Relaxed structures from a DFT study of Ti(CH3NCH2)(N(CH3)2) adsorbed on Al-terminated γ-TiAl(110)

They can include metastable forms and reference structures, such as a clean host or a free molecule. Learned potentials proposed many of the starting structures, and made any amorphous part.

A slab (Al48C4H11N2Ti37), relaxed in rev-vdW-DF2 with the first 48 atoms held:
102
Lattice="12.1905 0 0 -4.0635 11.2331 0 0 0 25" pbc="T T F"
Al 0 1.404 6
Al 4.064 1.404 6
Al 8.127 1.404 6
Al 0 4.212 6
Al 4.064 4.212 6
Al 8.127 4.212 6
Al 0 7.021 6
Al 4.064 7.021 6
Al 8.127 7.021 6
Al 0 9.829 6
Al 4.064 9.829 6
Al 8.127 9.829 6
Ti 2.032 0 7.404
Ti 6.095 0 7.404
Ti 10.159 0 7.404
Ti 2.032 2.808 7.404
Ti 6.095 2.808 7.404
Ti 10.159 2.808 7.404
Ti -2.032 5.617 7.404
Ti 2.032 5.617 7.404
Ti 6.095 5.617 7.404
Ti -2.032 8.425 7.404
Ti 2.032 8.425 7.404
Ti 6.095 8.425 7.404
Al 0 1.404 8.808
Al 4.064 1.404 8.808
Al 8.127 1.404 8.808
Al 0 4.212 8.808
Al 4.064 4.212 8.808
Al 8.127 4.212 8.808
Al 0 7.021 8.808
Al 4.064 7.021 8.808
Al 8.127 7.021 8.808
Al 0 9.829 8.808
Al 4.064 9.829 8.808
Al 8.127 9.829 8.808
Ti 2.032 0 10.212
Ti 6.095 0 10.212
Ti 10.159 0 10.212
Ti 2.032 2.808 10.212
Ti 6.095 2.808 10.212
Ti 10.159 2.808 10.212
Ti -2.032 5.617 10.212
Ti 2.032 5.617 10.212
Ti 6.095 5.617 10.212
Ti -2.032 8.425 10.212
Ti 2.032 8.425 10.212
Ti 6.095 8.425 10.212
Al 0.002 1.411 11.632
Al 4.065 1.404 11.634
Al 8.123 1.391 11.634
Al 0.001 4.22 11.641
Al 4.068 4.218 11.63
Al 8.124 4.207 11.63
Al -0.007 7.006 11.627
Al 4.076 7.021 11.644
Al 8.125 7.01 11.625
Al -0.01 9.834 11.626
Al 4.063 9.832 11.631
Al 8.132 9.838 11.623
Ti 2.038 0.008 13.042
Ti 2.032 2.829 13.036
Ti 6.112 2.792 13.029
Ti 10.146 2.798 13.042
Ti 10.143 5.613 13.048
Ti -2.066 8.421 13.001
Ti 2.006 8.403 13.045
Ti 6.149 8.424 13.041
Ti 6.118 11.225 13.046
Ti 2.054 5.639 13.086
Ti 6.097 5.625 13.059
Ti 1.998 11.205 13.079
Al 4.056 1.429 14.347
Al 4.091 4.192 14.329
Al 4.084 9.839 14.316
Al 0.009 1.409 14.356
Al 8.126 1.391 14.356
Al -0.008 4.208 14.359
Al 8.123 4.205 14.361
Al -0.061 6.964 14.449
Al 8.138 7.018 14.377
Al 8.162 9.832 14.368
Al 4.165 7.005 14.524
Al -0.091 9.894 14.494
Ti 1.965 8.315 15.623
N 0.305 9.314 16.327
N 3.619 7.281 16.442
H -1.115 7.694 16.434
C -0.031 7.908 16.47
H 2.314 5.602 16.588
H 5.064 8.813 16.741
C 3.102 6.104 17.169
H 3.909 5.365 17.345
C 4.616 7.966 17.283
H 0.685 11.151 17.275
H 0.382 7.452 17.398
C 0.254 10.166 17.514
H 5.433 7.272 17.558
H -0.788 10.311 17.85
H 2.695 6.395 18.156
H 4.163 8.344 18.218
H 0.824 9.728 18.353

A slab (Al48C4H11N2Ti37), relaxed in rev-vdW-DF2 with the first 48 atoms held:
102
Lattice="12.1905 0 0 -4.0635 11.2331 0 0 0 25" pbc="T T F"
Al 0 1.404 6
Al 4.064 1.404 6
Al 8.127 1.404 6
Al 0 4.212 6
Al 4.064 4.212 6
Al 8.127 4.212 6
Al 0 7.021 6
Al 4.064 7.021 6
Al 8.127 7.021 6
Al 0 9.829 6
Al 4.064 9.829 6
Al 8.127 9.829 6
Ti 2.032 0 7.404
Ti 6.095 0 7.404
Ti 10.159 0 7.404
Ti 2.032 2.808 7.404
Ti 6.095 2.808 7.404
Ti 10.159 2.808 7.404
Ti -2.032 5.617 7.404
Ti 2.032 5.617 7.404
Ti 6.095 5.617 7.404
Ti -2.032 8.425 7.404
Ti 2.032 8.425 7.404
Ti 6.095 8.425 7.404
Al 0 1.404 8.808
Al 4.064 1.404 8.808
Al 8.127 1.404 8.808
Al 0 4.212 8.808
Al 4.064 4.212 8.808
Al 8.127 4.212 8.808
Al 0 7.021 8.808
Al 4.064 7.021 8.808
Al 8.127 7.021 8.808
Al 0 9.829 8.808
Al 4.064 9.829 8.808
Al 8.127 9.829 8.808
Ti 2.032 0 10.212
Ti 6.095 0 10.212
Ti 10.159 0 10.212
Ti 2.032 2.808 10.212
Ti 6.095 2.808 10.212
Ti 10.159 2.808 10.212
Ti -2.032 5.617 10.212
Ti 2.032 5.617 10.212
Ti 6.095 5.617 10.212
Ti -2.032 8.425 10.212
Ti 2.032 8.425 10.212
Ti 6.095 8.425 10.212
Al 0.012 1.405 11.645
Al 4.062 1.393 11.625
Al 8.12 1.389 11.627
Al 0 4.216 11.632
Al 4.069 4.221 11.622
Al 8.117 4.217 11.626
Al -0.004 7.008 11.634
Al 4.065 7.028 11.631
Al 8.129 7.021 11.634
Al -0.003 9.823 11.631
Al 4.065 9.836 11.64
Al 8.131 9.834 11.629
Ti 2.087 2.808 13.042
Ti 6.061 2.804 13
Ti 10.131 2.787 13.044
Ti 2.056 5.608 13.046
Ti 6.1 5.625 13.041
Ti -2.015 8.409 13.029
Ti 2.019 8.415 13.042
Ti 6.095 8.445 13.035
Ti 2.016 11.229 13.049
Ti 2.033 0.009 13.059
Ti 10.181 0.022 13.084
Ti 10.125 5.588 13.08
Al 0.022 4.222 14.316
Al 8.119 7.046 14.346
Al 8.153 9.809 14.328
Al 8.066 1.348 14.45
Al 4.075 1.401 14.377
Al 4.099 4.215 14.368
Al -0.001 7.007 14.356
Al 4.073 7.026 14.356
Al -0.004 9.822 14.361
Al 4.057 9.825 14.359
Al 0.101 1.389 14.525
Al 8.034 4.277 14.494
Ti 10.091 2.7 15.621
N 8.432 3.699 16.327
N -0.451 1.657 16.441
H 7.009 2.083 16.437
C 8.094 2.295 16.471
H 6.377 11.206 16.578
H 0.984 3.196 16.75
C 11.223 0.477 17.165
C 0.54 2.345 17.288
H 8.822 5.536 17.273
H 7.968 10.973 17.342
H 8.507 1.839 17.398
C 8.385 4.554 17.512
H 1.36 1.655 17.564
H 7.344 4.705 17.848
H 10.81 0.764 18.149
H 0.081 2.717 18.224
H 8.952 4.113 18.352

A slab (Al48C4H11N2Ti37, net moment 0.1 μB), relaxed in rev-vdW-DF2 with the first 48 atoms held:
102
Lattice="12.1905 0 0 -4.0635 11.2331 0 0 0 25" pbc="T T F"
Al 0 1.404 6
Al 4.064 1.404 6
Al 8.127 1.404 6
Al 0 4.212 6
Al 4.064 4.212 6
Al 8.127 4.212 6
Al 0 7.021 6
Al 4.064 7.021 6
Al 8.127 7.021 6
Al 0 9.829 6
Al 4.064 9.829 6
Al 8.127 9.829 6
Ti 2.032 0 7.404
Ti 6.095 0 7.404
Ti 10.159 0 7.404
Ti 2.032 2.808 7.404
Ti 6.095 2.808 7.404
Ti 10.159 2.808 7.404
Ti -2.032 5.617 7.404
Ti 2.032 5.617 7.404
Ti 6.095 5.617 7.404
Ti -2.032 8.425 7.404
Ti 2.032 8.425 7.404
Ti 6.095 8.425 7.404
Al 0 1.404 8.808
Al 4.064 1.404 8.808
Al 8.127 1.404 8.808
Al 0 4.212 8.808
Al 4.064 4.212 8.808
Al 8.127 4.212 8.808
Al 0 7.021 8.808
Al 4.064 7.021 8.808
Al 8.127 7.021 8.808
Al 0 9.829 8.808
Al 4.064 9.829 8.808
Al 8.127 9.829 8.808
Ti 2.032 0 10.212
Ti 6.095 0 10.212
Ti 10.159 0 10.212
Ti 2.032 2.808 10.212
Ti 6.095 2.808 10.212
Ti 10.159 2.808 10.212
Ti -2.032 5.617 10.212
Ti 2.032 5.617 10.212
Ti 6.095 5.617 10.212
Ti -2.032 8.425 10.212
Ti 2.032 8.425 10.212
Ti 6.095 8.425 10.212
Al 0.004 1.406 11.627
Al 4.06 1.405 11.637
Al 8.127 1.408 11.628
Al 0.009 4.223 11.642
Al 4.061 4.201 11.635
Al 8.122 4.207 11.635
Al 0.002 7.027 11.643
Al 4.074 7.023 11.628
Al 8.111 7.023 11.634
Al -0.002 9.821 11.634
Al 4.068 9.831 11.629
Al 8.125 9.829 11.626
Ti 10.148 0.019 13.029
Ti 10.187 2.829 13.04
Ti 2.084 5.614 13.042
Ti 6.072 5.614 13.037
Ti 10.127 5.629 13.037
Ti 2.065 8.417 13.04
Ti -2.019 11.22 13.037
Ti 2.03 11.23 13.037
Ti 2.003 2.82 13.073
Ti 6.103 2.811 13.058
Ti -2.065 8.406 13.07
Ti 6.103 8.423 13.057
Al 0.009 1.384 14.343
Al 8.12 1.403 14.344
Al 0.011 9.814 14.35
Al 8.102 9.861 14.328
Al 4.061 1.402 14.358
Al 4.059 4.203 14.376
Al 8.11 4.188 14.377
Al 0.061 7.033 14.354
Al 4.088 7.022 14.38
Al 4.072 9.835 14.357
Al 0.06 4.219 14.557
Al 8.043 7.058 14.551
Ti 10.113 5.647 15.711
H 10.202 2.776 16.38
N -0.567 4.405 16.404
N 8.588 6.874 16.485
H -2.133 8.415 16.551
C 10.367 3.799 16.74
H 7.023 5.485 16.855
H 1.148 5.423 17.091
C 9.217 8.029 17.151
H 8.496 8.861 17.281
C 7.531 6.323 17.352
C 0.362 4.756 17.48
H 6.775 7.098 17.58
H 10.083 3.926 17.801
H 0.839 3.851 17.894
H -2.602 7.751 18.155
H -0.156 5.271 18.31
H 7.949 5.962 18.309

A slab (Al48C4H11N2Ti37), relaxed in rev-vdW-DF2 with the first 48 atoms held:
102
Lattice="12.1905 0 0 -4.0635 11.2331 0 0 0 25" pbc="T T F"
Al 0 1.404 6
Al 4.064 1.404 6
Al 8.127 1.404 6
Al 0 4.212 6
Al 4.064 4.212 6
Al 8.127 4.212 6
Al 0 7.021 6
Al 4.064 7.021 6
Al 8.127 7.021 6
Al 0 9.829 6
Al 4.064 9.829 6
Al 8.127 9.829 6
Ti 2.032 0 7.404
Ti 6.095 0 7.404
Ti 10.159 0 7.404
Ti 2.032 2.808 7.404
Ti 6.095 2.808 7.404
Ti 10.159 2.808 7.404
Ti -2.032 5.617 7.404
Ti 2.032 5.617 7.404
Ti 6.095 5.617 7.404
Ti -2.032 8.425 7.404
Ti 2.032 8.425 7.404
Ti 6.095 8.425 7.404
Al 0 1.404 8.808
Al 4.064 1.404 8.808
Al 8.127 1.404 8.808
Al 0 4.212 8.808
Al 4.064 4.212 8.808
Al 8.127 4.212 8.808
Al 0 7.021 8.808
Al 4.064 7.021 8.808
Al 8.127 7.021 8.808
Al 0 9.829 8.808
Al 4.064 9.829 8.808
Al 8.127 9.829 8.808
Ti 2.032 0 10.212
Ti 6.095 0 10.212
Ti 10.159 0 10.212
Ti 2.032 2.808 10.212
Ti 6.095 2.808 10.212
Ti 10.159 2.808 10.212
Ti -2.032 5.617 10.212
Ti 2.032 5.617 10.212
Ti 6.095 5.617 10.212
Ti -2.032 8.425 10.212
Ti 2.032 8.425 10.212
Ti 6.095 8.425 10.212
Al -0.006 1.42 11.628
Al 4.073 1.405 11.644
Al 8.125 1.413 11.624
Al 0.004 4.211 11.642
Al 4.061 4.207 11.63
Al 8.127 4.213 11.629
Al -0.003 7.026 11.638
Al 4.063 7.017 11.63
Al 8.131 7.025 11.63
Al 0 9.823 11.633
Al 4.066 9.821 11.622
Al 8.12 9.827 11.627
Ti 2.012 0.023 13.047
Ti 6.145 -0.001 13.039
Ti 10.121 0.005 13.001
Ti 10.149 2.812 13.047
Ti 2.036 5.613 13.049
Ti 6.102 5.614 13.021
Ti 10.153 5.628 13.034
Ti 2.052 8.427 13.046
Ti 6.101 8.426 13.039
Ti 2.049 2.788 13.087
Ti 6.093 2.798 13.058
Ti -2.063 8.451 13.08
Al 4.088 4.236 14.33
Al 8.116 6.997 14.348
Al 0.022 9.814 14.32
Al 8.138 1.408 14.375
Al -0.009 4.223 14.362
Al 8.123 4.21 14.355
Al -0.002 7.026 14.355
Al 4.08 7.021 14.353
Al 4.094 9.828 14.367
Al 4.161 1.419 14.522
Al -0.061 1.461 14.451
Al 8.037 9.769 14.489
Ti 1.964 0.111 15.625
N 8.435 10.338 16.325
H 11.072 0.72 16.433
N 3.613 1.152 16.442
C -0.033 0.509 16.471
H 2.303 2.829 16.575
H 0.994 10.856 16.752
C 3.092 2.333 17.161
C 4.611 0.474 17.288
H 3.896 3.076 17.332
H 8.821 8.5 17.269
H 0.376 0.965 17.401
C 8.381 9.48 17.508
H 5.428 1.17 17.556
H 7.338 9.327 17.836
H 2.684 2.048 18.149
H 4.159 0.104 18.227
H -3.249 9.921 18.353

A slab (Al48C4H11N2Ti37, net moment 0.1 μB), relaxed in rev-vdW-DF2 with the first 48 atoms held:
102
Lattice="12.1905 0 0 -4.0635 11.2331 0 0 0 25" pbc="T T F"
Al 0 1.404 6
Al 4.064 1.404 6
Al 8.127 1.404 6
Al 0 4.212 6
Al 4.064 4.212 6
Al 8.127 4.212 6
Al 0 7.021 6
Al 4.064 7.021 6
Al 8.127 7.021 6
Al 0 9.829 6
Al 4.064 9.829 6
Al 8.127 9.829 6
Ti 2.032 0 7.404
Ti 6.095 0 7.404
Ti 10.159 0 7.404
Ti 2.032 2.808 7.404
Ti 6.095 2.808 7.404
Ti 10.159 2.808 7.404
Ti -2.032 5.617 7.404
Ti 2.032 5.617 7.404
Ti 6.095 5.617 7.404
Ti -2.032 8.425 7.404
Ti 2.032 8.425 7.404
Ti 6.095 8.425 7.404
Al 0 1.404 8.808
Al 4.064 1.404 8.808
Al 8.127 1.404 8.808
Al 0 4.212 8.808
Al 4.064 4.212 8.808
Al 8.127 4.212 8.808
Al 0 7.021 8.808
Al 4.064 7.021 8.808
Al 8.127 7.021 8.808
Al 0 9.829 8.808
Al 4.064 9.829 8.808
Al 8.127 9.829 8.808
Ti 2.032 0 10.212
Ti 6.095 0 10.212
Ti 10.159 0 10.212
Ti 2.032 2.808 10.212
Ti 6.095 2.808 10.212
Ti 10.159 2.808 10.212
Ti -2.032 5.617 10.212
Ti 2.032 5.617 10.212
Ti 6.095 5.617 10.212
Ti -2.032 8.425 10.212
Ti 2.032 8.425 10.212
Ti 6.095 8.425 10.212
Al -0.004 1.402 11.626
Al 4.064 1.401 11.627
Al 8.13 1.402 11.639
Al 0.002 4.213 11.626
Al 4.06 4.211 11.628
Al 8.129 4.221 11.634
Al 0.017 7.017 11.633
Al 4.053 7.02 11.628
Al 8.125 7.014 11.645
Al 0.005 9.834 11.634
Al 4.065 9.841 11.636
Al 8.119 9.817 11.643
Ti 2.043 2.789 13.027
Ti 6.096 2.812 13.037
Ti 10.146 2.82 13.038
Ti 6.06 5.626 13.04
Ti -1.993 8.41 13.035
Ti 2.052 8.429 13.037
Ti 6.041 8.429 13.045
Ti -2.058 11.213 13.035
Ti -1.997 5.635 13.071
Ti 2.025 5.618 13.055
Ti 2.019 11.231 13.06
Ti 6.128 11.219 13.075
Al -0.007 1.424 14.343
Al 4.068 1.406 14.344
Al 0.027 4.179 14.327
Al 8.116 4.228 14.35
Al 8.129 1.405 14.359
Al 4.054 4.207 14.357
Al 4.037 7.02 14.38
Al 8.066 7.008 14.356
Al 4.065 9.84 14.377
Al 0.012 9.853 14.38
Al 0.086 6.98 14.55
Al 8.074 9.823 14.558
Ti -1.985 8.384 15.706
H 2.023 0.027 16.37
N -3.476 9.645 16.402
N -0.456 7.165 16.486
H -1.912 5.612 16.556
C -2.213 10.239 16.732
H 1.103 8.562 16.851
H 6.994 8.643 17.104
C -1.075 6.006 17.154
H -0.346 5.181 17.285
C 0.602 7.721 17.35
C 7.789 9.304 17.485
H 1.363 6.95 17.575
H -1.926 10.111 17.792
H 7.323 10.215 17.9
H -1.448 6.283 18.158
H 0.185 8.08 18.308
H 8.308 8.787 18.313
